Relaxed surfaces of AlCu4Zn (Amm2)

Miller indices refer to the conventional cell with roughly a = 4.2 Å, b = 7.8 Å, c = 4.4 Å. A slab's termination, or an adsorbate's site, needn't be the most stable one. Unless it was free, the lattice is the bulk crystal's, which may come from another functional.

A (001) slab (4 Al, 16 Cu and 4 Zn atoms), relaxed in r2SCAN with the first 12 atoms held:
24
Lattice="4.2291 0 0 0 7.8532 0 0 0 21.374" pbc="T T F"
Al 0 0 5.87
Cu 0 2.622 5.912
Cu 0 5.231 5.912
Zn 2.115 3.927 6.201
Cu 2.115 1.308 6.394
Cu 2.115 6.545 6.394
Cu 0 1.323 8.025
Cu 0 6.531 8.025
Al 0 3.927 8.061
Zn 2.115 0 8.607
Cu 2.115 2.612 8.644
Cu 2.115 5.241 8.644
Cu 0 2.619 10.248
Cu 0 5.234 10.248
Al 0 0 10.256
Cu 2.115 1.307 10.839
Zn 2.115 3.927 10.805
Cu 2.115 6.546 10.839
Cu 0 1.322 12.456
Cu 0 6.531 12.456
Al 0 3.927 12.645
Zn 2.115 0 13.02
Cu 2.115 2.614 12.953
Cu 2.115 5.239 12.953

A (001) slab (4 Al, 16 Cu and 4 Zn atoms), relaxed in r2SCAN with the first 12 atoms held:
24
Lattice="4.2291 0 0 0 7.8532 0 0 0 21.374" pbc="T T F"
Zn 2.115 0 5.852
Cu 2.115 2.616 5.912
Cu 2.115 5.238 5.912
Al 0 3.927 6.234
Cu 0 1.325 6.414
Cu 0 6.528 6.414
Cu 2.115 1.315 8.025
Cu 2.115 6.538 8.025
Zn 2.115 3.927 8.062
Al 0 0 8.608
Cu 0 2.604 8.644
Cu 0 5.249 8.644
Cu 2.115 2.622 10.244
Cu 2.115 5.231 10.244
Zn 2.115 0 10.271
Cu 0 1.314 10.818
Al 0 3.927 10.841
Cu 0 6.539 10.818
Cu 2.115 1.309 12.476
Cu 2.115 6.544 12.476
Zn 2.115 3.927 12.685
Al 0 0 12.987
Cu 0 2.612 12.959
Cu 0 5.242 12.959

A (001) slab with H added as an adsorbate (8 Al, 32 Cu, 1 H and 8 Zn atoms), relaxed in r2SCAN with the first 24 atoms held:
49
Lattice="-8.4583 0 0 -4.2291 -7.8532 0 0 0 21.374" pbc="T T F"
Cu -8.458 -5.231 5.912
Cu -4.229 -5.231 5.912
Cu -8.458 -2.622 5.912
Cu -4.229 -2.622 5.912
Al -4.229 0 5.87
Al 0 0 5.87
Zn -6.344 -3.927 6.201
Zn -2.115 -3.927 6.201
Cu -10.573 -6.545 6.394
Cu -6.344 -6.545 6.394
Cu -6.344 -1.308 6.394
Cu -2.115 -1.308 6.394
Cu -8.458 -6.531 8.025
Cu -4.229 -6.531 8.025
Cu -8.458 -1.323 8.025
Cu -4.229 -1.323 8.025
Al -8.458 -3.927 8.061
Al -4.229 -3.927 8.061
Cu -10.573 -5.241 8.644
Cu -6.344 -5.241 8.644
Cu -6.344 -2.612 8.644
Cu -2.115 -2.612 8.644
Zn -6.344 0 8.607
Zn -2.115 0 8.607
Cu -8.448 -5.239 10.246
Cu -8.476 -2.626 10.241
Cu -4.24 -2.613 10.24
Al -4.229 -7.847 10.275
Cu -4.23 -5.245 10.267
Al -4.223 -0.002 10.255
Cu -10.558 -6.546 10.812
Zn -6.36 -3.914 10.799
Zn -2.125 -3.945 10.823
Cu -2.131 -1.32 10.84
Cu -6.33 -6.55 10.861
Cu -6.358 -1.291 10.857
Cu -8.477 -6.533 12.435
Cu -8.5 -1.358 12.436
Cu -4.267 -6.523 12.503
Cu -4.266 -1.311 12.461
Al -4.272 -3.887 12.603
Al -8.505 -3.942 12.655
Cu -6.386 -5.217 12.944
Cu -10.623 -5.237 13.006
Cu -6.394 -2.613 12.971
Cu -2.16 -2.618 12.961
Zn -2.155 -0.015 13.023
Zn -6.348 -0.052 13.053
H -11.537 -6.48 13.727

A (001) slab with H added as an adsorbate (8 Al, 32 Cu, 1 H and 8 Zn atoms), relaxed in r2SCAN with the first 24 atoms held:
49
Lattice="-8.4583 0 0 -4.2291 -7.8532 0 0 0 21.374" pbc="T T F"
Cu -8.458 -5.231 5.912
Cu -4.229 -5.231 5.912
Cu -8.458 -2.622 5.912
Cu -4.229 -2.622 5.912
Al -4.229 0 5.87
Al 0 0 5.87
Zn -6.344 -3.927 6.201
Zn -2.115 -3.927 6.201
Cu -10.573 -6.545 6.394
Cu -6.344 -6.545 6.394
Cu -6.344 -1.308 6.394
Cu -2.115 -1.308 6.394
Cu -8.458 -6.531 8.025
Cu -4.229 -6.531 8.025
Cu -8.458 -1.323 8.025
Cu -4.229 -1.323 8.025
Al -8.458 -3.927 8.061
Al -4.229 -3.927 8.061
Cu -10.573 -5.241 8.644
Cu -6.344 -5.241 8.644
Cu -6.344 -2.612 8.644
Cu -2.115 -2.612 8.644
Zn -6.344 0 8.607
Zn -2.115 0 8.607
Cu -4.232 -5.258 10.272
Cu -8.458 -5.231 10.25
Cu -8.461 -2.595 10.272
Cu -4.228 -2.622 10.25
Al -4.229 0 10.252
Al 0 0 10.258
Cu -10.574 -6.551 10.842
Zn -6.347 -3.926 10.783
Zn -2.118 -3.927 10.783
Cu -6.344 -1.302 10.842
Cu -6.347 -6.552 10.85
Cu -2.118 -1.301 10.85
Cu -8.487 -6.522 12.459
Cu -4.25 -6.534 12.5
Cu -8.479 -1.319 12.5
Cu -4.258 -1.332 12.459
Al -4.245 -3.951 12.634
Al -8.474 -3.902 12.634
Cu -10.568 -5.216 12.932
Cu -6.385 -5.228 12.938
Cu -6.339 -2.638 12.932
Cu -2.156 -2.625 12.938
Zn -6.325 0 13.026
Zn -2.189 0 13.014
H -8.215 0 13.543

A (001) slab with H added as an adsorbate (8 Al, 32 Cu, 1 H and 8 Zn atoms), relaxed in r2SCAN with the first 24 atoms held:
49
Lattice="-8.4583 0 0 -4.2291 -7.8532 0 0 0 21.374" pbc="T T F"
Cu -10.573 -5.238 5.912
Cu -6.344 -5.238 5.912
Cu -6.344 -2.616 5.912
Cu -2.115 -2.616 5.912
Zn -6.344 0 5.852
Zn -2.115 0 5.852
Al -8.458 -3.927 6.234
Al -4.229 -3.927 6.234
Cu -8.458 -6.528 6.414
Cu -4.229 -6.528 6.414
Cu -8.458 -1.325 6.414
Cu -4.229 -1.325 6.414
Cu -10.573 -6.538 8.025
Cu -6.344 -6.538 8.025
Cu -6.344 -1.315 8.025
Cu -2.115 -1.315 8.025
Zn -6.344 -3.927 8.062
Zn -2.115 -3.927 8.062
Cu -8.458 -5.249 8.644
Cu -4.229 -5.249 8.644
Cu -8.458 -2.604 8.644
Cu -4.229 -2.604 8.644
Al -4.229 0 8.608
Al 0 0 8.608
Cu -6.349 -5.235 10.235
Cu -6.325 -2.624 10.237
Cu -2.098 -2.616 10.244
Zn -10.568 -7.839 10.293
Cu -10.569 -5.237 10.265
Zn -2.119 -0.005 10.262
Cu -8.46 -6.537 10.84
Cu -4.239 -6.539 10.801
Al -8.435 -3.912 10.839
Cu -8.438 -1.304 10.822
Cu -4.211 -1.326 10.817
Al -4.223 -3.939 10.857
Cu -6.322 -6.544 12.447
Cu -10.526 -6.539 12.53
Cu -6.309 -1.334 12.453
Cu -2.082 -1.3 12.483
Zn -10.532 -3.886 12.655
Zn -6.297 -3.937 12.7
Cu -8.411 -5.221 12.956
Cu -4.183 -5.237 13
Cu -8.41 -2.602 12.972
Cu -4.195 -2.608 12.97
Al -8.449 -0.011 12.988
Al -4.187 -0.015 12.992
H -11.699 -6.433 13.778

A (001) slab with H added as an adsorbate (8 Al, 32 Cu, 1 H and 8 Zn atoms), relaxed in r2SCAN with the first 24 atoms held:
49
Lattice="-8.4583 0 0 -4.2291 -7.8532 0 0 0 21.374" pbc="T T F"
Cu -10.573 -5.238 5.912
Cu -6.344 -5.238 5.912
Cu -6.344 -2.616 5.912
Cu -2.115 -2.616 5.912
Zn -6.344 0 5.852
Zn -2.115 0 5.852
Al -8.458 -3.927 6.234
Al -4.229 -3.927 6.234
Cu -8.458 -6.528 6.414
Cu -4.229 -6.528 6.414
Cu -8.458 -1.325 6.414
Cu -4.229 -1.325 6.414
Cu -10.573 -6.538 8.025
Cu -6.344 -6.538 8.025
Cu -6.344 -1.315 8.025
Cu -2.115 -1.315 8.025
Zn -6.344 -3.927 8.062
Zn -2.115 -3.927 8.062
Cu -8.458 -5.249 8.644
Cu -4.229 -5.249 8.644
Cu -8.458 -2.604 8.644
Cu -4.229 -2.604 8.644
Al -4.229 0 8.608
Al 0 0 8.608
Cu -10.569 -5.242 10.245
Cu -6.348 -5.242 10.245
Cu -6.348 -2.611 10.245
Cu -2.11 -2.611 10.245
Zn -6.344 0 10.268
Zn -2.115 0 10.268
Cu -8.458 -6.556 10.824
Al -8.458 -3.927 10.822
Al -4.229 -3.926 10.781
Cu -8.458 -1.297 10.825
Cu -4.229 -6.516 10.866
Cu -4.229 -1.336 10.865
Cu -10.574 -6.551 12.469
Cu -6.343 -6.551 12.469
Cu -6.343 -1.302 12.468
Cu -2.115 -1.302 12.468
Zn -10.54 -3.927 12.613
Zn -6.377 -3.927 12.613
Al -4.229 -7.851 13.022
Cu -8.458 -5.253 12.952
Cu -4.229 -5.227 13
Cu -8.458 -2.6 12.951
Cu -4.229 -2.625 12.998
Al -4.229 -0.001 13.021
H -4.229 -3.924 13.984

A (001) slab with CH3 added as an adsorbate (8 Al, 1 C, 32 Cu, 3 H and 8 Zn atoms), relaxed in r2SCAN with the first 24 atoms held:
52
Lattice="-8.4583 0 0 -4.2291 -7.8532 0 0 0 21.374" pbc="T T F"
Cu -10.573 -5.238 5.912
Cu -6.344 -5.238 5.912
Cu -6.344 -2.616 5.912
Cu -2.115 -2.616 5.912
Zn -6.344 0 5.852
Zn -2.115 0 5.852
Al -8.458 -3.927 6.234
Al -4.229 -3.927 6.234
Cu -8.458 -6.528 6.414
Cu -4.229 -6.528 6.414
Cu -8.458 -1.325 6.414
Cu -4.229 -1.325 6.414
Cu -10.573 -6.538 8.025
Cu -6.344 -6.538 8.025
Cu -6.344 -1.315 8.025
Cu -2.115 -1.315 8.025
Zn -6.344 -3.927 8.062
Zn -2.115 -3.927 8.062
Cu -8.458 -5.249 8.644
Cu -4.229 -5.249 8.644
Cu -8.458 -2.604 8.644
Cu -4.229 -2.604 8.644
Al -4.229 0 8.608
Al 0 0 8.608
Cu -10.586 -5.238 10.238
Cu -6.33 -5.238 10.238
Cu -6.357 -2.616 10.237
Cu -2.101 -2.616 10.237
Zn -6.346 0 10.241
Zn -2.112 0 10.241
Cu -8.458 -6.541 10.805
Al -8.458 -3.936 10.826
Al -4.229 -3.917 10.826
Cu -4.229 -1.313 10.805
Cu -4.229 -6.577 10.927
Cu -8.458 -1.277 10.928
Cu -10.581 -6.553 12.435
Cu -6.336 -6.553 12.435
Cu -6.35 -1.303 12.433
Cu -2.108 -1.303 12.433
Zn -6.343 -3.928 12.676
Zn -2.115 -3.928 12.676
Cu -4.229 -5.194 12.948
Cu -8.458 -2.663 12.947
Cu -8.458 -5.262 12.954
Cu -4.229 -2.594 12.954
Al -4.229 -0.001 12.989
Al -8.458 -0.003 13.35
C -8.458 -0.041 15.336
H -11.801 -7.392 15.728
H -5.116 -7.392 15.728
H -8.458 -1.068 15.711

A (001) slab with CH3 added as an adsorbate (8 Al, 1 C, 32 Cu, 3 H and 8 Zn atoms), relaxed in r2SCAN with the first 24 atoms held:
52
Lattice="-8.4583 0 0 -4.2291 -7.8532 0 0 0 21.374" pbc="T T F"
Cu -10.573 -5.238 5.912
Cu -6.344 -5.238 5.912
Cu -6.344 -2.616 5.912
Cu -2.115 -2.616 5.912
Zn -6.344 0 5.852
Zn -2.115 0 5.852
Al -8.458 -3.927 6.234
Al -4.229 -3.927 6.234
Cu -8.458 -6.528 6.414
Cu -4.229 -6.528 6.414
Cu -8.458 -1.325 6.414
Cu -4.229 -1.325 6.414
Cu -10.573 -6.538 8.025
Cu -6.344 -6.538 8.025
Cu -6.344 -1.315 8.025
Cu -2.115 -1.315 8.025
Zn -6.344 -3.927 8.062
Zn -2.115 -3.927 8.062
Cu -8.458 -5.249 8.644
Cu -4.229 -5.249 8.644
Cu -8.458 -2.604 8.644
Cu -4.229 -2.604 8.644
Al -4.229 0 8.608
Al 0 0 8.608
Zn -10.571 -7.842 10.241
Zn -6.346 -7.842 10.241
Cu -6.338 -2.627 10.22
Cu -2.12 -2.627 10.22
Cu -10.572 -5.234 10.251
Cu -6.345 -5.234 10.251
Cu -4.229 -6.53 10.819
Al -8.458 -3.938 10.841
Cu -8.458 -1.316 10.796
Cu -8.458 -6.573 10.894
Al -4.229 -3.906 10.886
Cu -4.229 -1.302 10.894
Cu -6.377 -1.331 12.377
Cu -2.081 -1.331 12.377
Cu -10.562 -6.57 12.458
Cu -6.355 -6.57 12.458
Zn -10.568 -3.952 12.687
Zn -6.348 -3.952 12.687
Cu -8.458 -5.251 12.984
Cu -4.229 -5.273 12.983
Cu -8.458 -2.624 12.955
Cu -4.229 -2.624 13.04
Al -8.458 -0.01 12.991
Al -4.229 -0.028 13.201
H -4.229 -2.16 15.026
C -4.229 -1.053 14.958
H -5.124 -0.74 15.501
H -3.334 -0.74 15.501

A (001) slab (8 Al, 32 Cu and 8 Zn atoms), relaxed in r2SCAN with the first 24 atoms held:
48
Lattice="-8.4583 0 0 -4.2291 -7.8532 0 0 0 21.374" pbc="T T F"
Cu -10.573 -5.238 5.912
Cu -6.344 -5.238 5.912
Cu -6.344 -2.616 5.912
Cu -2.115 -2.616 5.912
Zn -6.344 0 5.852
Zn -2.115 0 5.852
Al -8.458 -3.927 6.234
Al -4.229 -3.927 6.234
Cu -8.458 -6.528 6.414
Cu -4.229 -6.528 6.414
Cu -8.458 -1.325 6.414
Cu -4.229 -1.325 6.414
Cu -10.573 -6.538 8.025
Cu -6.344 -6.538 8.025
Cu -6.344 -1.315 8.025
Cu -2.115 -1.315 8.025
Zn -6.344 -3.927 8.062
Zn -2.115 -3.927 8.062
Cu -8.458 -5.249 8.644
Cu -4.229 -5.249 8.644
Cu -8.458 -2.604 8.644
Cu -4.229 -2.604 8.644
Al -4.229 0 8.608
Al 0 0 8.608
Cu -10.574 -5.237 10.247
Cu -6.342 -5.237 10.247
Cu -6.345 -2.616 10.246
Cu -2.113 -2.616 10.246
Zn -6.344 0 10.268
Zn -2.114 0 10.268
Cu -8.458 -6.54 10.828
Cu -4.229 -6.544 10.831
Al -8.458 -3.927 10.839
Al -4.229 -3.926 10.839
Cu -8.458 -1.31 10.831
Cu -4.229 -1.313 10.827
Cu -10.575 -6.548 12.472
Cu -6.342 -6.548 12.472
Cu -6.346 -1.306 12.471
Cu -2.112 -1.306 12.471
Zn -6.344 -3.927 12.676
Zn -2.115 -3.927 12.676
Cu -8.458 -5.241 12.963
Cu -4.229 -5.24 12.961
Cu -8.458 -2.614 12.961
Cu -4.229 -2.613 12.963
Al -4.229 0 13.008
Al 0 0 13.012

A (100) slab (3 Al, 12 Cu and 3 Zn atoms), relaxed in r2SCAN with the first 9 atoms held:
18
Lattice="4.4102 0 0 2.2051 3.9266 0 0 0 24.7129" pbc="T T F"
Zn 2.775 0 5.678
Cu 4.993 1.3 5.848
Cu 2.788 2.627 5.848
Al 4.409 0 7.931
Cu 2.181 1.314 7.928
Cu 4.386 2.613 7.928
Zn 2.766 0 10.049
Cu 5.008 1.315 10.049
Cu 2.803 2.612 10.049
Al 0.014 0 12.165
Cu 2.183 1.323 12.165
Cu 4.388 2.604 12.165
Zn 2.78 0 14.28
Cu 5.004 1.303 14.287
Cu 2.799 2.624 14.287
Cu 2.204 1.309 16.379
Cu 4.409 2.618 16.379
Al 0.012 0 16.508

A (100) slab with H added as an adsorbate (9 Al, 36 Cu, 1 H and 9 Zn atoms), relaxed in r2SCAN with the first 27 atoms held:
55
Lattice="6.6153 3.9266 0 -6.6153 3.9266 0 0 0 24.7129" pbc="T T F"
Zn -3.841 3.927 5.678
Zn 0.569 3.927 5.678
Zn 4.98 3.927 5.678
Cu 0.583 1.3 5.848
Cu -1.622 2.627 5.848
Cu 2.788 2.627 5.848
Cu -1.622 5.227 5.848
Cu 2.788 5.227 5.848
Cu 0.583 6.553 5.848
Cu 2.181 1.314 7.928
Cu -0.024 2.613 7.928
Cu 4.386 2.613 7.928
Al -2.207 3.927 7.931
Al 2.204 3.927 7.931
Al 6.614 3.927 7.931
Cu -0.024 5.241 7.928
Cu 4.386 5.241 7.928
Cu 2.181 6.539 7.928
Cu 0.598 1.315 10.049
Cu -1.607 2.612 10.049
Cu 2.803 2.612 10.049
Zn -3.849 3.927 10.049
Zn 0.561 3.927 10.049
Zn 4.971 3.927 10.049
Cu -1.607 5.241 10.049
Cu 2.803 5.241 10.049
Cu 0.598 6.538 10.049
Cu -2.208 1.329 12.16
Cu 2.204 1.331 12.167
Cu 0.001 2.602 12.173
Al -6.577 3.927 12.16
Al -2.167 3.927 12.153
Al 2.243 3.927 12.171
Cu 0.001 5.252 12.173
Cu -2.208 6.524 12.16
Cu 2.204 6.522 12.167
Zn -3.822 3.927 14.246
Zn 4.99 3.927 14.238
Cu 0.603 1.291 14.301
Cu -1.615 2.626 14.288
Cu 2.791 2.623 14.317
Zn 0.583 3.927 14.268
Cu -1.615 5.227 14.288
Cu 2.791 5.23 14.317
Cu 0.603 6.563 14.301
Cu 2.202 1.307 16.43
Cu -4.413 2.62 16.43
Cu 0.014 2.609 16.39
Cu 4.413 2.635 16.356
Cu 0.014 5.245 16.39
Cu 4.413 5.218 16.356
Al -2.126 3.927 16.463
Al 2.208 3.927 16.535
Al 6.582 3.927 16.492
H -3.771 3.927 17.336

A (100) slab with H added as an adsorbate (9 Al, 36 Cu, 1 H and 9 Zn atoms), relaxed in r2SCAN with the first 27 atoms held:
55
Lattice="6.6153 3.9266 0 -6.6153 3.9266 0 0 0 24.7129" pbc="T T F"
Al -6.603 3.927 5.706
Al -2.193 3.927 5.706
Al 2.217 3.927 5.706
Cu 2.203 1.309 5.834
Cu -4.412 2.618 5.834
Cu -0.002 2.618 5.834
Cu 4.409 2.618 5.834
Cu -0.002 5.235 5.834
Cu 4.409 5.235 5.834
Cu 0.594 1.303 7.926
Cu -1.611 2.624 7.926
Cu 2.8 2.624 7.926
Zn -3.836 3.927 7.933
Zn 0.574 3.927 7.933
Zn 4.985 3.927 7.933
Cu -1.611 5.229 7.926
Cu 2.8 5.229 7.926
Cu 0.594 6.551 7.926
Cu -2.226 1.323 10.049
Cu 2.184 1.323 10.049
Cu -0.021 2.604 10.049
Al -6.601 3.927 10.049
Al -2.191 3.927 10.049
Al 2.22 3.927 10.049
Cu -0.021 5.249 10.049
Cu -2.226 6.531 10.049
Cu 2.184 6.531 10.049
Cu 0.585 1.318 12.157
Cu -1.62 2.61 12.16
Cu 2.789 2.615 12.174
Zn -3.86 3.927 12.17
Zn 0.551 3.927 12.181
Zn 4.964 3.927 12.162
Cu -1.62 5.243 12.16
Cu 2.789 5.238 12.174
Cu 0.585 6.535 12.157
Al -2.205 3.927 14.248
Al 6.612 3.927 14.231
Cu 2.174 1.306 14.304
Cu -0.018 2.604 14.323
Cu 4.395 2.618 14.303
Al 2.199 3.927 14.269
Cu -0.018 5.249 14.323
Cu 4.395 5.235 14.303
Cu 2.174 6.547 14.304
Cu 0.555 1.29 16.404
Cu 2.751 2.626 16.365
Cu -1.657 2.651 16.359
Cu -1.657 5.202 16.359
Cu 2.751 5.228 16.365
Cu 0.555 6.564 16.404
Zn -3.824 3.927 16.52
Zn 4.902 3.927 16.516
Zn 0.554 3.927 16.575
H 6.591 3.927 17.347

A (100) slab with H added as an adsorbate (9 Al, 36 Cu, 1 H and 9 Zn atoms), relaxed in r2SCAN with the first 27 atoms held:
55
Lattice="6.6153 3.9266 0 -6.6153 3.9266 0 0 0 24.7129" pbc="T T F"
Zn -3.841 3.927 5.678
Zn 0.569 3.927 5.678
Zn 4.98 3.927 5.678
Cu 0.583 1.3 5.848
Cu -1.622 2.627 5.848
Cu 2.788 2.627 5.848
Cu -1.622 5.227 5.848
Cu 2.788 5.227 5.848
Cu 0.583 6.553 5.848
Cu 2.181 1.314 7.928
Cu -0.024 2.613 7.928
Cu 4.386 2.613 7.928
Al -2.207 3.927 7.931
Al 2.204 3.927 7.931
Al 6.614 3.927 7.931
Cu -0.024 5.241 7.928
Cu 4.386 5.241 7.928
Cu 2.181 6.539 7.928
Cu 0.598 1.315 10.049
Cu -1.607 2.612 10.049
Cu 2.803 2.612 10.049
Zn -3.849 3.927 10.049
Zn 0.561 3.927 10.049
Zn 4.971 3.927 10.049
Cu -1.607 5.241 10.049
Cu 2.803 5.241 10.049
Cu 0.598 6.538 10.049
Cu -2.214 1.328 12.157
Cu 2.202 1.331 12.174
Cu -0.001 2.597 12.161
Al -6.582 3.927 12.158
Al -2.176 3.927 12.153
Al 2.241 3.927 12.175
Cu -0.001 5.256 12.161
Cu -2.214 6.525 12.157
Cu 2.202 6.522 12.174
Zn 4.957 3.927 14.248
Cu 0.581 1.285 14.295
Cu -1.625 2.627 14.261
Cu 2.771 2.62 14.336
Zn -3.843 3.927 14.273
Zn 0.565 3.927 14.25
Cu -1.625 5.226 14.261
Cu 2.771 5.233 14.336
Cu 0.581 6.568 14.295
Cu -0.014 2.628 16.357
Cu 4.392 2.618 16.379
Cu -0.014 5.225 16.357
Cu 4.392 5.235 16.379
Cu 2.198 1.307 16.452
Al -2.168 3.927 16.466
Al 2.189 3.927 16.543
Al 6.564 3.927 16.48
Cu 2.198 6.546 16.452
H -4.995 3.927 17.381

A (100) slab with CH3 added as an adsorbate (9 Al, 1 C, 36 Cu, 3 H and 9 Zn atoms), relaxed in r2SCAN with the first 27 atoms held:
58
Lattice="6.6153 3.9266 0 -6.6153 3.9266 0 0 0 24.7129" pbc="T T F"
Zn -3.841 3.927 5.678
Zn 0.569 3.927 5.678
Zn 4.98 3.927 5.678
Cu 0.583 1.3 5.848
Cu -1.622 2.627 5.848
Cu 2.788 2.627 5.848
Cu -1.622 5.227 5.848
Cu 2.788 5.227 5.848
Cu 0.583 6.553 5.848
Cu 2.181 1.314 7.928
Cu -0.024 2.613 7.928
Cu 4.386 2.613 7.928
Al -2.207 3.927 7.931
Al 2.204 3.927 7.931
Al 6.614 3.927 7.931
Cu -0.024 5.241 7.928
Cu 4.386 5.241 7.928
Cu 2.181 6.539 7.928
Cu 0.598 1.315 10.049
Cu -1.607 2.612 10.049
Cu 2.803 2.612 10.049
Zn -3.849 3.927 10.049
Zn 0.561 3.927 10.049
Zn 4.971 3.927 10.049
Cu -1.607 5.241 10.049
Cu 2.803 5.241 10.049
Cu 0.598 6.538 10.049
Al -2.168 3.927 12.135
Al 2.233 3.927 12.123
Cu -2.207 1.32 12.171
Cu 2.195 1.318 12.162
Cu -0.003 2.59 12.18
Al -6.582 3.927 12.173
Cu -0.003 5.264 12.18
Cu -2.207 6.533 12.171
Cu 2.195 6.535 12.162
Cu 2.796 2.636 14.233
Zn -3.813 3.927 14.242
Zn 0.599 3.927 14.228
Cu 2.796 5.218 14.233
Cu 0.589 1.284 14.349
Cu -1.607 2.639 14.268
Zn 5.001 3.927 14.295
Cu -1.607 5.214 14.268
Cu 0.589 6.57 14.349
Cu 2.21 1.316 16.315
Cu 4.374 2.599 16.312
Cu -0.016 2.655 16.332
Cu -0.016 5.198 16.332
Cu 4.374 5.254 16.312
Cu 2.21 6.538 16.315
Al -2.22 3.927 16.517
Al 2.204 3.927 16.494
Al 6.608 3.927 16.771
C 6.536 3.927 18.782
H -0.604 0.888 19.137
H -0.604 6.965 19.137
H -5.682 3.927 19.188

A (100) slab with CH3 added as an adsorbate (9 Al, 1 C, 36 Cu, 3 H and 9 Zn atoms), relaxed in r2SCAN with the first 27 atoms held:
58
Lattice="6.6153 3.9266 0 -6.6153 3.9266 0 0 0 24.7129" pbc="T T F"
Al -6.603 3.927 5.706
Al -2.193 3.927 5.706
Al 2.217 3.927 5.706
Cu 2.203 1.309 5.834
Cu -4.412 2.618 5.834
Cu -0.002 2.618 5.834
Cu 4.409 2.618 5.834
Cu -0.002 5.235 5.834
Cu 4.409 5.235 5.834
Cu 0.594 1.303 7.926
Cu -1.611 2.624 7.926
Cu 2.8 2.624 7.926
Zn -3.836 3.927 7.933
Zn 0.574 3.927 7.933
Zn 4.985 3.927 7.933
Cu -1.611 5.229 7.926
Cu 2.8 5.229 7.926
Cu 0.594 6.551 7.926
Cu -2.226 1.323 10.049
Cu 2.184 1.323 10.049
Cu -0.021 2.604 10.049
Al -6.601 3.927 10.049
Al -2.191 3.927 10.049
Al 2.22 3.927 10.049
Cu -0.021 5.249 10.049
Cu -2.226 6.531 10.049
Cu 2.184 6.531 10.049
Cu 0.581 1.318 12.165
Cu -1.62 2.606 12.152
Cu 2.784 2.613 12.176
Zn -3.864 3.927 12.165
Zn 0.543 3.927 12.192
Zn 4.962 3.927 12.162
Cu -1.62 5.247 12.152
Cu 2.784 5.24 12.176
Cu 0.581 6.536 12.165
Al -2.196 3.927 14.213
Al 6.607 3.927 14.247
Cu 2.167 1.304 14.309
Cu -0.015 2.597 14.346
Cu 4.389 2.615 14.294
Al 2.196 3.927 14.261
Cu 4.389 5.239 14.294
Cu -0.015 5.256 14.346
Cu 2.167 6.55 14.309
Cu -1.67 2.656 16.338
Cu -1.67 5.197 16.338
Cu 0.526 1.26 16.435
Cu 2.74 2.625 16.357
Cu 2.74 5.228 16.357
Cu 0.526 6.593 16.435
Zn -3.812 3.927 16.468
Zn 4.899 3.927 16.482
Zn 0.544 3.927 16.551
C 6.572 3.927 18.17
H 0.487 0.879 18.56
H 5.588 3.927 18.649
H 0.487 6.974 18.56
